Relaxed surfaces of NiPt3Zn4 (P2/m)

Miller indices refer to the conventional cell with roughly a = 4.4 Å, b = 2.8 Å, c = 8.9 Å, beta = 101.4°. A slab's termination, or an adsorbate's site, needn't be the most stable one. Unless it was free, the lattice is the bulk crystal's, which may come from another functional.

A (001) slab (1 Ni, 3 Pt and 4 Zn atoms), relaxed in RPBE with the first 4 atoms held:
8
Lattice="2.8811 0 0 0 4.5289 0 0 0 20.7981" pbc="T T F"
Zn 1.441 3.034 5.732
Pt 0 0.762 5.949
Zn 1.441 0.507 8.147
Pt 0 2.792 8.133
Zn 1.441 2.29 10.258
Ni 0 4.518 10.28
Pt 0 1.75 12.348
Zn 1.441 4.028 12.5

A (001) slab with C added as an adsorbate (1 C, 2 Ni, 6 Pt and 8 Zn atoms), relaxed in RPBE with the first 8 atoms held:
17
Lattice="2.8811 4.5289 0 -2.8811 4.5289 0 0 0 20.7981" pbc="T T F"
Zn -1.441 4.051 5.796
Zn 1.441 4.051 5.796
Pt 0 1.774 5.922
Pt 0 6.302 5.922
Ni 0 0 8.013
Zn -1.441 2.264 8.013
Zn 1.441 2.264 8.013
Ni 0 4.529 8.013
Zn -1.441 5.034 10.129
Zn 1.441 5.04 10.099
Pt 0.017 2.799 10.16
Pt -0.017 7.328 10.16
Zn -1.441 3.295 12.384
Pt 0.002 1.07 12.512
Pt -0.002 5.599 12.512
Zn 1.441 3.45 12.676
C -1.441 6.047 13.696

A (001) slab with C added as an adsorbate (1 C, 2 Ni, 6 Pt and 8 Zn atoms), relaxed in RPBE with the first 8 atoms held:
17
Lattice="2.8811 4.5289 0 -2.8811 4.5289 0 0 0 20.7981" pbc="T T F"
Zn -1.441 4.051 5.796
Zn 1.441 4.051 5.796
Pt 0 1.774 5.922
Pt 0 6.302 5.922
Ni 0 0 8.013
Zn -1.441 2.264 8.013
Zn 1.441 2.264 8.013
Ni 0 4.529 8.013
Zn 1.441 5.043 10.091
Zn -1.441 5.057 10.119
Pt -0.022 2.816 10.172
Pt 0.022 7.345 10.172
Zn 1.441 3.316 12.392
Pt 0.012 0.999 12.484
Pt -0.012 5.528 12.484
Zn -1.441 3.107 12.68
C -1.441 4.961 13.648

A (001) slab with C added as an adsorbate (1 C, 2 Ni, 6 Pt and 8 Zn atoms), relaxed in RPBE with the first 8 atoms held:
17
Lattice="2.8811 4.5289 0 -2.8811 4.5289 0 0 0 20.7981" pbc="T T F"
Zn -1.441 3.034 5.732
Zn 1.441 3.034 5.732
Pt 0 0.762 5.949
Pt 0 5.291 5.949
Pt 0 2.792 8.133
Zn -1.441 5.036 8.147
Zn 1.441 5.036 8.147
Pt 0 7.321 8.133
Zn 1.441 6.773 10.245
Ni 0.012 4.499 10.283
Zn -1.441 6.752 10.272
Ni -0.012 9.028 10.283
Zn -1.441 3.831 12.441
Zn 1.441 3.908 12.398
Pt -0.03 1.587 12.501
Pt 0.03 6.116 12.501
C -1.441 6.057 13.704

A (001) slab (2 Ni, 6 Pt and 8 Zn atoms), relaxed in RPBE with the first 8 atoms held:
16
Lattice="2.8811 4.5289 0 -2.8811 4.5289 0 0 0 20.7981" pbc="T T F"
Zn -1.441 4.051 5.796
Zn 1.441 4.051 5.796
Pt 0 1.774 5.922
Pt 0 6.302 5.922
Ni 0 0 8.013
Zn -1.441 2.264 8.013
Zn 1.441 2.264 8.013
Ni 0 4.529 8.013
Pt 0 2.83 10.147
Zn -1.441 5.055 10.111
Zn 1.441 5.055 10.111
Pt 0 7.359 10.147
Pt 0 0.809 12.315
Pt 0 5.338 12.315
Zn -1.441 3.08 12.54
Zn 1.441 3.081 12.541

A (001) slab with CH3 added as an adsorbate (1 C, 3 H, 2 Ni, 6 Pt and 8 Zn atoms), relaxed in RPBE with the first 8 atoms held:
20
Lattice="2.8811 4.5289 0 -2.8811 4.5289 0 0 0 20.7981" pbc="T T F"
Zn -1.441 4.051 5.796
Zn 1.441 4.051 5.796
Pt 0 1.774 5.922
Pt 0 6.302 5.922
Ni 0 0 8.013
Zn -1.441 2.264 8.013
Zn 1.441 2.264 8.013
Ni 0 4.529 8.013
Pt 0 2.793 10.142
Zn -1.429 5.018 10.134
Zn 1.429 5.018 10.134
Pt 0 7.288 10.142
Pt 0 0.822 12.318
Zn -1.452 3.088 12.451
Zn 1.452 3.088 12.451
Pt 0 5.357 12.544
C 0 5.027 14.653
H 0 3.966 14.936
H -0.898 5.497 15.07
H 0.898 5.497 15.07

A (001) slab with CH3 added as an adsorbate (1 C, 3 H, 2 Ni, 6 Pt and 8 Zn atoms), relaxed in RPBE with the first 8 atoms held:
20
Lattice="2.8811 4.5289 0 -2.8811 4.5289 0 0 0 20.7981" pbc="T T F"
Zn -1.441 3.034 5.732
Zn 1.441 3.034 5.732
Pt 0 0.762 5.949
Pt 0 5.291 5.949
Pt 0 2.792 8.133
Zn -1.441 5.036 8.147
Zn 1.441 5.036 8.147
Pt 0 7.321 8.133
Ni 0 0.01 10.253
Zn -1.403 2.26 10.274
Zn 1.402 2.26 10.274
Ni 0 4.529 10.259
Pt -0.001 6.309 12.337
Zn -1.452 4.072 12.398
Zn 1.452 4.072 12.398
Pt -0.001 1.79 12.545
C -0.006 2.095 14.673
H 0.078 3.148 14.969
H 0.847 1.544 15.087
H -0.943 1.69 15.075
